Relaxed structures from a DFT study of Zr(NMe2)4 adsorbed on Si(100)-(2×1), with one Cl on each dimer atom

They can include metastable forms and reference structures, such as a clean host or a free molecule. Learned potentials proposed many of the starting structures, and made any amorphous part.

A slab (C8Cl8H40N4Si56Zr), relaxed in r2SCAN+rVV10 with the first 32 atoms held:
117
Lattice="10.8715 0 0 0 10.8715 0 0 0 35" pbc="T T F"
H 0.805 0.805 5.004
H 6.24 0.804 5
H 1.913 1.913 5.004
H 7.35 1.914 5
H 3.523 3.523 5.004
H 8.958 3.522 5
H 4.63 4.63 5.004
H 10.068 4.632 5
H 0.804 6.24 5
H 6.241 6.241 5.004
H 7.348 7.348 5.004
H 1.914 7.35 5
H 3.522 8.958 5
H 8.959 8.959 5.004
H 4.632 10.068 5
H 10.066 10.066 5.004
Si 0 0 5.927
Si 5.436 0 5.927
Si 2.718 2.718 5.927
Si 8.154 2.718 5.927
Si 0 5.436 5.927
Si 5.436 5.436 5.927
Si 2.718 8.154 5.927
Si 8.154 8.154 5.927
Si 4.077 1.359 7.286
Si 9.513 1.359 7.286
Si 1.359 4.077 7.286
Si 6.795 4.077 7.286
Si 4.077 6.795 7.286
Si 9.513 6.795 7.286
Si 1.359 9.513 7.286
Si 6.795 9.513 7.286
Si 8.133 0.022 8.643
Si 5.457 2.697 8.642
Si 10.851 2.738 8.642
Si 8.176 5.414 8.643
Si 2.696 5.458 8.642
Si 0.022 8.132 8.642
Si 5.414 8.176 8.642
Si 2.74 10.85 8.644
Si 1.359 1.358 9.924
Si 4.076 4.077 9.921
Si 6.794 6.796 9.921
Si 9.515 9.513 9.922
Si 6.793 1.359 10.075
Si 9.514 4.075 10.076
Si 1.36 6.797 10.077
Si 4.077 9.512 10.078
Si 2.718 2.719 11.244
Si 5.433 5.438 11.24
Si 8.155 8.155 11.241
Si 0.002 10.869 11.247
Si 5.436 0.001 11.475
Si 8.154 2.715 11.47
Si 0.002 5.436 11.47
Si 2.718 8.155 11.477
Si 9.576 1.291 12.724
Si 4.009 1.424 12.725
Si 1.428 4.015 12.723
Si 6.728 4.143 12.714
Si 4.142 6.728 12.726
Si 9.448 6.859 12.718
Si 6.865 9.45 12.723
Si 1.296 9.579 12.732
Si 2.208 0.514 13.943
Si 0.496 2.223 13.93
Si 4.938 3.22 13.931
Si 3.223 4.932 13.944
Si 7.649 5.938 13.926
Si 5.944 7.651 13.928
Si 10.371 8.648 13.936
Si 8.663 10.363 13.942
Cl 5.479 2.699 15.85
Cl 2.692 0.038 15.889
Cl 10.847 2.741 15.856
Cl 2.721 5.427 15.881
Cl 8.132 5.442 15.866
Cl 10.868 8.119 15.865
Cl 5.462 8.153 15.866
Cl 8.179 10.852 15.883
H 2.915 2.916 17.416
H 2.704 8.354 17.353
H 10.858 5.413 17.902
H 4.742 4.675 18.093
H 3.8 7.237 18.169
C 3.061 8.024 18.341
H 9.625 4.238 18.378
H 1.555 2.73 18.533
C 2.624 2.944 18.475
H 0.605 9.021 18.522
H 9.318 5.978 18.565
C 10.089 5.197 18.659
H 3.583 8.88 18.799
H 3.162 2.124 18.978
N 2.914 4.218 19.086
C 4.328 4.534 19.102
N 1.981 7.544 19.17
C 1.015 8.586 19.446
H 4.916 3.746 19.598
H 4.512 5.463 19.661
N 10.663 5.153 19.988
Zr 1.782 5.654 20.012
H 0.172 8.192 20.024
H 1.459 9.415 20.021
H 9.198 3.9 20.851
C 9.68 4.877 21.006
H 8.877 5.632 21.014
H 10.149 4.87 21.991
N 2.343 5.732 21.99
H 3.325 3.881 22.064
H 1.495 7.639 22.246
C 3.124 4.745 22.702
C 2.078 6.899 22.804
H 4.09 5.152 23.038
H 3.006 7.391 23.133
H 2.598 4.384 23.599
H 1.507 6.641 23.708

A slab (C8Cl8H40N4Si56Zr), relaxed in r2SCAN+rVV10 with the first 32 atoms held:
117
Lattice="10.8715 0 0 0 10.8715 0 0 0 35" pbc="T T F"
H 0.805 0.805 5.004
H 6.24 0.804 5
H 1.913 1.913 5.004
H 7.35 1.914 5
H 3.523 3.523 5.004
H 8.958 3.522 5
H 4.63 4.63 5.004
H 10.068 4.632 5
H 0.804 6.24 5
H 6.241 6.241 5.004
H 7.348 7.348 5.004
H 1.914 7.35 5
H 3.522 8.958 5
H 8.959 8.959 5.004
H 4.632 10.068 5
H 10.066 10.066 5.004
Si 0 0 5.927
Si 5.436 0 5.927
Si 2.718 2.718 5.927
Si 8.154 2.718 5.927
Si 0 5.436 5.927
Si 5.436 5.436 5.927
Si 2.718 8.154 5.927
Si 8.154 8.154 5.927
Si 4.077 1.359 7.286
Si 9.513 1.359 7.286
Si 1.359 4.077 7.286
Si 6.795 4.077 7.286
Si 4.077 6.795 7.286
Si 9.513 6.795 7.286
Si 1.359 9.513 7.286
Si 6.795 9.513 7.286
Si 8.133 0.022 8.643
Si 5.458 2.696 8.642
Si 10.851 2.738 8.644
Si 8.177 5.413 8.642
Si 2.696 5.458 8.642
Si 0.021 8.133 8.643
Si 5.413 8.176 8.642
Si 2.739 10.85 8.643
Si 1.358 1.357 9.926
Si 4.075 4.077 9.92
Si 6.794 6.794 9.918
Si 9.514 9.514 9.925
Si 6.796 1.359 10.076
Si 9.514 4.075 10.077
Si 1.358 6.795 10.077
Si 4.075 9.512 10.077
Si 2.718 2.719 11.243
Si 5.435 5.436 11.238
Si 8.152 8.152 11.239
Si 0 -0.001 11.253
Si 5.437 0 11.47
Si 8.156 2.716 11.475
Si 0 5.435 11.473
Si 2.715 8.154 11.474
Si 9.578 1.293 12.735
Si 4.014 1.424 12.72
Si 1.424 4.011 12.725
Si 6.729 4.144 12.717
Si 4.141 6.729 12.719
Si 9.444 6.861 12.72
Si 6.86 9.445 12.717
Si 1.294 9.575 12.734
Si 2.219 0.506 13.936
Si 0.509 2.214 13.943
Si 4.936 3.222 13.929
Si 3.225 4.931 13.931
Si 7.644 5.942 13.929
Si 5.935 7.652 13.931
Si 10.365 8.65 13.942
Si 8.652 10.363 13.937
Cl 2.723 0.04 15.879
Cl 0.063 2.697 15.896
Cl 5.441 2.73 15.865
Cl 2.731 5.425 15.869
Cl 8.132 5.441 15.867
Cl 5.433 8.144 15.868
Cl 10.861 8.107 15.867
Cl 8.105 10.862 15.86
H 10.686 5.225 17.339
H 0.012 10.662 17.373
H 2.71 2.742 17.956
H 8.814 3.479 17.978
H 9.767 0.883 18.192
C 10.516 0.105 18.361
C 0.077 5.191 18.407
H 3.936 3.909 18.461
H 1.148 5.388 18.493
H 2.116 10.019 18.54
H 4.228 2.168 18.656
C 3.461 2.955 18.732
H 10.003 10.107 18.804
H 10.412 6.019 18.896
C 9.207 3.63 18.995
N 10.625 3.921 19.01
N 0.712 0.59 19.202
H 8.619 4.434 19.463
C 1.695 10.435 19.468
H 8.993 2.711 19.562
Zr 0.868 2.499 19.997
N 2.854 3.001 20.046
H 1.263 9.59 20.029
H 2.527 10.836 20.056
H 4.308 4.239 20.947
H 4.605 2.504 21.12
C 3.812 3.267 21.09
N 0.235 2.443 21.954
H 10.176 4.322 21.967
H 3.316 3.28 22.062
H 1.023 0.519 22.266
C 10.333 3.464 22.625
C 0.442 1.282 22.793
H 9.345 3.09 22.936
H 10.362 0.82 23.097
H 10.84 3.825 23.533
H 0.988 1.54 23.714

A slab (C8Cl8H40N4Si56Zr), relaxed in r2SCAN+rVV10 with the first 32 atoms held:
117
Lattice="10.8715 0 0 0 10.8715 0 0 0 35" pbc="T T F"
H 0.805 0.805 5.004
H 6.24 0.804 5
H 1.913 1.913 5.004
H 7.35 1.914 5
H 3.523 3.523 5.004
H 8.958 3.522 5
H 4.63 4.63 5.004
H 10.068 4.632 5
H 0.804 6.24 5
H 6.241 6.241 5.004
H 7.348 7.348 5.004
H 1.914 7.35 5
H 3.522 8.958 5
H 8.959 8.959 5.004
H 4.632 10.068 5
H 10.066 10.066 5.004
Si 0 0 5.927
Si 5.436 0 5.927
Si 2.718 2.718 5.927
Si 8.154 2.718 5.927
Si 0 5.436 5.927
Si 5.436 5.436 5.927
Si 2.718 8.154 5.927
Si 8.154 8.154 5.927
Si 4.077 1.359 7.286
Si 9.513 1.359 7.286
Si 1.359 4.077 7.286
Si 6.795 4.077 7.286
Si 4.077 6.795 7.286
Si 9.513 6.795 7.286
Si 1.359 9.513 7.286
Si 6.795 9.513 7.286
Si 8.132 0.022 8.642
Si 5.457 2.696 8.643
Si 10.85 2.74 8.642
Si 8.176 5.414 8.644
Si 2.697 5.458 8.643
Si 0.022 8.132 8.643
Si 5.415 8.175 8.642
Si 2.74 10.85 8.644
Si 1.359 1.361 9.921
Si 4.078 4.078 9.923
Si 6.795 6.795 9.923
Si 9.512 9.512 9.921
Si 6.795 1.359 10.077
Si 9.514 4.077 10.078
Si 1.36 6.794 10.077
Si 4.079 9.511 10.077
Si 0 0 11.241
Si 2.716 2.722 11.243
Si 5.438 5.435 11.247
Si 8.152 8.156 11.244
Si 8.154 2.718 11.474
Si 0.003 5.435 11.475
Si 2.722 8.15 11.474
Si 5.438 10.869 11.473
Si 9.576 1.29 12.722
Si 4.012 1.425 12.715
Si 1.428 4.014 12.732
Si 6.734 4.144 12.729
Si 4.144 6.724 12.729
Si 9.448 6.862 12.72
Si 6.86 9.446 12.73
Si 1.297 9.579 12.718
Si 2.216 0.506 13.928
Si 0.502 2.211 13.929
Si 4.937 3.214 13.933
Si 7.657 5.941 13.942
Si 5.938 7.648 13.944
Si 10.374 8.657 13.929
Si 8.661 10.364 13.94
Si 3.228 4.929 13.952
Cl 5.457 2.666 15.85
Cl 2.711 0.02 15.867
Cl 0 2.691 15.87
Cl 2.745 5.423 15.895
Cl 8.198 5.45 15.869
Cl 5.415 8.148 15.874
Cl 0.02 8.161 15.861
Cl 8.175 10.844 15.883
H 0.195 5.268 17.366
H 5.664 5.42 17.393
H 2.732 8.141 17.889
H 1.926 3.406 18.068
H 4.544 4.328 18.208
H 1.569 9.389 18.349
C 5.332 5.065 18.38
C 0.238 5.573 18.422
H 0.052 6.649 18.467
H 3.311 9.682 18.534
H 6.337 7.519 18.56
C 2.521 8.919 18.638
H 6.188 4.541 18.838
H 10.28 5.066 18.939
N 1.509 5.261 19.029
C 1.787 3.84 19.069
N 4.856 6.147 19.208
C 5.9 7.111 19.484
H 0.982 3.281 19.569
H 2.709 3.641 19.637
Zr 2.951 6.368 19.992
N 2.472 8.361 19.972
H 6.727 6.664 20.059
H 5.508 7.953 20.063
H 1.234 9.852 20.811
C 2.202 9.357 20.98
H 2.969 10.147 20.989
H 1.053 4.988 22.001
N 2.988 5.798 21.969
H 2.177 8.895 21.968
H 4.958 6.465 22.266
C 1.918 5.11 22.658
C 4.158 5.952 22.806
H 2.228 4.109 22.997
H 4.554 4.98 23.139
H 1.588 5.665 23.549
H 3.935 6.539 23.71

A slab (C8Cl8H40N4Si56Zr), relaxed in r2SCAN+rVV10 with the first 32 atoms held:
117
Lattice="10.8715 0 0 0 10.8715 0 0 0 35" pbc="T T F"
H 0.805 0.805 5.004
H 6.24 0.804 5
H 1.913 1.913 5.004
H 7.35 1.914 5
H 3.523 3.523 5.004
H 8.958 3.522 5
H 4.63 4.63 5.004
H 10.068 4.632 5
H 0.804 6.24 5
H 6.241 6.241 5.004
H 7.348 7.348 5.004
H 1.914 7.35 5
H 3.522 8.958 5
H 8.959 8.959 5.004
H 4.632 10.068 5
H 10.066 10.066 5.004
Si 0 0 5.927
Si 5.436 0 5.927
Si 2.718 2.718 5.927
Si 8.154 2.718 5.927
Si 0 5.436 5.927
Si 5.436 5.436 5.927
Si 2.718 8.154 5.927
Si 8.154 8.154 5.927
Si 4.077 1.359 7.286
Si 9.513 1.359 7.286
Si 1.359 4.077 7.286
Si 6.795 4.077 7.286
Si 4.077 6.795 7.286
Si 9.513 6.795 7.286
Si 1.359 9.513 7.286
Si 6.795 9.513 7.286
Si 8.131 0.022 8.642
Si 5.457 2.697 8.643
Si 10.851 2.74 8.643
Si 8.176 5.414 8.642
Si 2.697 5.457 8.644
Si 0.023 8.131 8.642
Si 5.414 8.176 8.642
Si 2.739 10.851 8.643
Si 1.361 1.361 9.925
Si 4.076 4.075 9.926
Si 6.793 6.794 9.921
Si 9.513 9.512 9.918
Si 6.793 1.359 10.077
Si 9.514 4.077 10.076
Si 1.36 6.794 10.078
Si 4.076 9.513 10.077
Si 5.435 5.436 11.245
Si 8.153 8.154 11.239
Si -0.001 10.87 11.239
Si 2.718 2.719 11.253
Si 5.433 0.001 11.474
Si 8.154 2.718 11.471
Si 0.003 5.434 11.475
Si 2.718 8.153 11.475
Si 9.577 1.291 12.718
Si 4.011 1.423 12.734
Si 1.425 4.013 12.736
Si 6.731 4.142 12.723
Si 4.142 6.728 12.727
Si 9.448 6.862 12.718
Si 6.86 9.447 12.719
Si 1.292 9.579 12.721
Si 2.212 0.499 13.943
Si 0.497 2.211 13.937
Si 4.935 3.224 13.938
Si 3.226 4.933 13.949
Si 7.654 5.94 13.931
Si 5.943 7.649 13.932
Si 10.363 8.66 13.93
Si 8.654 10.369 13.932
Cl 10.824 2.709 15.86
Cl 5.434 2.751 15.882
Cl 2.784 5.416 15.902
Cl 8.157 5.45 15.868
Cl 5.454 8.144 15.87
Cl 10.855 8.16 15.868
Cl 2.707 10.837 15.871
Cl 8.153 10.861 15.869
H 2.562 7.982 17.349
H 2.7 2.534 17.396
H 5.449 5.375 17.973
H 0.663 6.268 17.988
H 1.577 3.621 18.214
C 2.322 2.839 18.383
H 6.65 6.587 18.427
C 2.844 7.924 18.411
H 3.921 8.091 18.479
H 4.811 1.897 18.574
H 6.972 4.863 18.711
C 6.189 5.639 18.742
H 1.802 1.968 18.813
H 2.339 8.759 18.922
C 1.071 6.404 19.001
N 2.497 6.653 18.999
N 3.38 3.314 19.241
C 4.367 2.288 19.503
H 0.512 7.226 19.476
H 0.836 5.491 19.567
H 3.929 1.429 20.036
Zr 3.589 5.221 20.01
N 5.571 5.74 20.048
H 5.181 2.682 20.119
H 6.994 7.055 20.89
C 6.515 6.083 21.083
H 7.322 5.338 21.163
H 2.584 7.264 21.944
N 2.959 5.197 21.968
H 6.012 6.138 22.05
H 3.175 3.14 22.311
C 2.499 6.406 22.618
C 2.833 4.041 22.827
H 1.445 6.328 22.927
H 1.79 3.874 23.139
H 3.086 6.63 23.521
H 3.43 4.152 23.745

A slab (C8Cl8H40N4Si56Zr), relaxed in r2SCAN+rVV10 with the first 32 atoms held:
117
Lattice="10.8715 0 0 0 10.8715 0 0 0 35" pbc="T T F"
H 0.805 0.805 5.004
H 6.24 0.804 5
H 1.913 1.913 5.004
H 7.35 1.914 5
H 3.523 3.523 5.004
H 8.958 3.522 5
H 4.63 4.63 5.004
H 10.068 4.632 5
H 0.804 6.24 5
H 6.241 6.241 5.004
H 7.348 7.348 5.004
H 1.914 7.35 5
H 3.522 8.958 5
H 8.959 8.959 5.004
H 4.632 10.068 5
H 10.066 10.066 5.004
Si 0 0 5.927
Si 5.436 0 5.927
Si 2.718 2.718 5.927
Si 8.154 2.718 5.927
Si 0 5.436 5.927
Si 5.436 5.436 5.927
Si 2.718 8.154 5.927
Si 8.154 8.154 5.927
Si 4.077 1.359 7.286
Si 9.513 1.359 7.286
Si 1.359 4.077 7.286
Si 6.795 4.077 7.286
Si 4.077 6.795 7.286
Si 9.513 6.795 7.286
Si 1.359 9.513 7.286
Si 6.795 9.513 7.286
Si 8.124 0.026 8.631
Si 5.446 2.707 8.649
Si 10.856 2.741 8.648
Si 2.705 5.447 8.646
Si 8.173 5.417 8.642
Si 0.041 8.111 8.637
Si 5.408 8.186 8.646
Si 2.736 10.853 8.642
Si 1.374 1.368 9.933
Si 6.78 6.792 9.917
Si 9.519 9.504 9.869
Si 4.071 4.079 9.958
Si 6.783 1.362 10.066
Si 9.524 4.092 10.076
Si 1.382 6.776 10.089
Si 4.059 9.516 10.087
Si 8.173 8.153 11.191
Si 10.864 10.851 11.19
Si 2.724 2.71 11.304
Si 5.421 5.462 11.275
Si 8.145 2.734 11.437
Si 5.402 0.028 11.473
Si 0.042 5.41 11.5
Si 2.732 8.131 11.501
Si 9.575 1.294 12.631
Si 6.849 9.445 12.63
Si 6.722 4.14 12.704
Si 9.48 6.883 12.685
Si 1.272 9.571 12.688
Si 4.02 1.443 12.813
Si 1.443 3.976 12.818
Si 4.131 6.708 12.822
Si 8.588 10.421 13.832
Si 7.71 5.925 13.864
Si 6.031 7.651 13.897
Si 10.292 8.744 13.898
Si 2.21 0.432 13.952
Si 0.456 2.121 13.954
Si 4.979 3.26 14.03
Si 3.191 4.933 14.125
H 0.529 5.955 14.769
H 2.316 7.658 14.868
C 1 5.496 15.65
N 2.472 5.668 15.64
H 0.73 4.446 15.683
C 2.728 7.119 15.731
Cl 2.779 10.412 15.737
Cl 8.021 0.019 15.754
Cl 10.359 2.406 15.769
Cl 5.964 2.756 15.777
Cl 8.356 5.492 15.788
H 3.79 7.321 15.795
Cl 5.94 8.251 15.887
Cl 10.541 8.53 15.946
Cl 2.74 2.737 16.083
H 0.588 6.007 16.52
H 2.243 7.508 16.623
H 4.87 6.104 17.29
H 6.282 5.073 17.497
H 1.399 1.485 17.892
Zr 2.698 4.539 17.915
C 5.428 5.51 18.027
H 0.006 7.221 18.49
N 4.583 4.494 18.614
H 10.809 5.46 18.698
N 1.887 6.261 18.747
H 5.813 6.219 18.775
H 2.218 8.356 18.767
C 1.238 1.823 18.912
H 6.108 3.109 19.038
C 0.466 6.367 19.011
H 3.659 7.36 19.024
H 0.159 1.78 19.125
N 1.755 3.163 19.111
C 2.59 7.428 19.233
C 5.283 3.636 19.539
H 1.729 1.113 19.593
H 4.601 2.892 19.95
H 0.27 6.505 20.086
H 2.468 7.548 20.32
H 5.716 4.212 20.37
C 1.553 3.563 20.498
H 1.957 4.559 20.687
H 0.485 3.57 20.764
H 2.053 2.86 21.18

A slab (C8Cl8H40N4Si56Zr), relaxed in r2SCAN+rVV10 with the first 32 atoms held:
117
Lattice="10.8715 0 0 0 10.8715 0 0 0 35" pbc="T T F"
H 0.805 0.805 5.004
H 6.24 0.804 5
H 1.913 1.913 5.004
H 7.35 1.914 5
H 3.523 3.523 5.004
H 8.958 3.522 5
H 4.63 4.63 5.004
H 10.068 4.632 5
H 0.804 6.24 5
H 6.241 6.241 5.004
H 7.348 7.348 5.004
H 1.914 7.35 5
H 3.522 8.958 5
H 8.959 8.959 5.004
H 4.632 10.068 5
H 10.066 10.066 5.004
Si 0 0 5.927
Si 5.436 0 5.927
Si 2.718 2.718 5.927
Si 8.154 2.718 5.927
Si 0 5.436 5.927
Si 5.436 5.436 5.927
Si 2.718 8.154 5.927
Si 8.154 8.154 5.927
Si 4.077 1.359 7.286
Si 9.513 1.359 7.286
Si 1.359 4.077 7.286
Si 6.795 4.077 7.286
Si 4.077 6.795 7.286
Si 9.513 6.795 7.286
Si 1.359 9.513 7.286
Si 6.795 9.513 7.286
Si 8.135 0.019 8.645
Si 5.454 2.694 8.646
Si 10.861 2.728 8.648
Si 8.183 5.412 8.633
Si 2.699 5.457 8.641
Si 0.026 8.124 8.646
Si 5.395 8.197 8.637
Si 2.733 10.86 8.647
Si 4.065 4.071 9.926
Si 6.788 6.807 9.873
Si 9.527 9.515 9.922
Si 1.365 1.356 9.956
Si 6.782 1.344 10.078
Si 9.523 4.07 10.066
Si 1.376 6.795 10.085
Si 4.06 9.534 10.092
Si 5.445 5.454 11.191
Si 8.129 8.16 11.201
Si 2.715 2.73 11.289
Si 0.021 10.841 11.278
Si 8.161 2.7 11.441
Si 5.397 0.029 11.511
Si 0.03 5.409 11.465
Si 2.706 8.18 11.498
Si 6.732 4.143 12.639
Si 9.454 6.856 12.627
Si 9.584 1.288 12.704
Si 4.163 6.738 12.681
Si 6.832 9.432 12.711
Si 3.983 1.47 12.812
Si 1.421 3.997 12.794
Si 1.317 9.6 12.826
Si 7.712 5.891 13.84
Si 3.222 5.01 13.945
Si 6.004 7.565 13.903
Si 10.297 8.636 13.889
Si 8.623 10.37 13.888
Si 0.454 2.19 14.009
Si 4.975 3.318 13.958
Si 2.241 0.515 14.132
H 4.798 10.194 14.612
H 2.877 8.629 15.029
H 4.8 0.891 15.465
C 4.453 10.737 15.506
N 2.981 10.682 15.639
Cl 10.333 2.785 15.729
Cl 2.634 5.906 15.72
Cl 5.927 3.005 15.779
Cl 8.233 5.426 15.775
Cl 8.057 10.807 15.839
Cl 10.401 7.959 15.853
C 2.599 9.283 15.867
Cl 5.715 7.75 15.95
H 1.534 9.209 16.044
Cl 2.7 2.727 16.079
H 4.918 10.259 16.362
H 3.117 8.897 16.748
H 10.559 10.165 17.382
H 0.124 0.989 17.622
Zr 2.743 1.057 17.99
C 0.106 0 18.106
H 6.104 10.068 18.23
H 3.467 3.997 18.391
H 4.461 9.438 18.403
H 1.142 8.396 18.502
N 1.434 10.489 18.552
N 4.627 0.653 18.67
H 6.504 1.615 18.659
H 1.885 4.641 18.815
C 5.162 10.186 18.788
H 10.271 0.081 18.945
H 5.138 2.643 19.114
C 2.664 3.929 19.127
C 5.548 1.635 19.203
N 2.138 2.581 19.225
C 1.466 9.195 19.187
H 2.474 8.96 19.532
H 5.367 9.928 19.837
H 0.225 3.174 19.913
H 3.059 4.269 20.096
H 0.799 9.165 20.059
C 1.069 2.528 20.201
H 0.701 1.51 20.32
H 5.763 1.451 20.265
H 1.419 2.876 21.184

A slab (Cl8H16Si56), relaxed in r2SCAN+rVV10 with the first 32 atoms held:
80
Lattice="10.8715 0 0 0 10.8715 0 0 0 28" pbc="T T F"
H 0.805 0.805 5.004
H 6.24 0.804 5
H 1.913 1.913 5.004
H 7.35 1.914 5
H 3.523 3.523 5.004
H 8.958 3.522 5
H 4.63 4.63 5.004
H 10.068 4.632 5
H 0.804 6.24 5
H 6.241 6.241 5.004
H 7.348 7.348 5.004
H 1.914 7.35 5
H 3.522 8.958 5
H 8.959 8.959 5.004
H 4.632 10.068 5
H 10.066 10.066 5.004
Si 0 0 5.927
Si 5.436 0 5.927
Si 2.718 2.718 5.927
Si 8.154 2.718 5.927
Si 0 5.436 5.927
Si 5.436 5.436 5.927
Si 2.718 8.154 5.927
Si 8.154 8.154 5.927
Si 4.077 1.359 7.286
Si 9.513 1.359 7.286
Si 1.359 4.077 7.286
Si 6.795 4.077 7.286
Si 4.077 6.795 7.286
Si 9.513 6.795 7.286
Si 1.359 9.513 7.286
Si 6.795 9.513 7.286
Si 8.132 0.022 8.642
Si 5.458 2.696 8.643
Si 10.85 2.74 8.643
Si 8.175 5.415 8.643
Si 2.697 5.457 8.642
Si 0.022 8.132 8.643
Si 5.414 8.176 8.643
Si 2.74 10.85 8.643
Si 1.359 1.359 9.922
Si 4.077 4.077 9.922
Si 6.795 6.795 9.923
Si 9.512 9.513 9.922
Si 6.796 1.359 10.077
Si 9.513 4.077 10.077
Si 1.36 6.794 10.077
Si 4.077 9.513 10.077
Si 0 0 11.244
Si 2.718 2.718 11.244
Si 5.436 5.436 11.245
Si 8.154 8.154 11.244
Si 5.437 0 11.474
Si 8.155 2.717 11.474
Si 0.001 5.435 11.474
Si 2.719 8.153 11.473
Si 9.58 1.293 12.726
Si 4.012 1.424 12.723
Si 1.425 4.011 12.726
Si 6.73 4.142 12.724
Si 4.143 6.729 12.726
Si 9.448 6.86 12.724
Si 6.861 9.447 12.726
Si 1.294 9.577 12.723
Si 2.217 0.501 13.936
Si 0.507 2.212 13.939
Si 4.933 3.22 13.938
Si 3.223 4.931 13.938
Si 7.652 5.938 13.936
Si 5.941 7.649 13.938
Si 10.37 8.656 13.937
Si 8.659 10.367 13.938
Cl 0.016 2.702 15.877
Cl 5.43 2.721 15.872
Cl 2.728 5.427 15.874
Cl 8.151 5.437 15.87
Cl 5.448 8.141 15.876
Cl 10.867 8.157 15.871
Cl 2.717 10.867 15.867
Cl 8.164 10.861 15.875
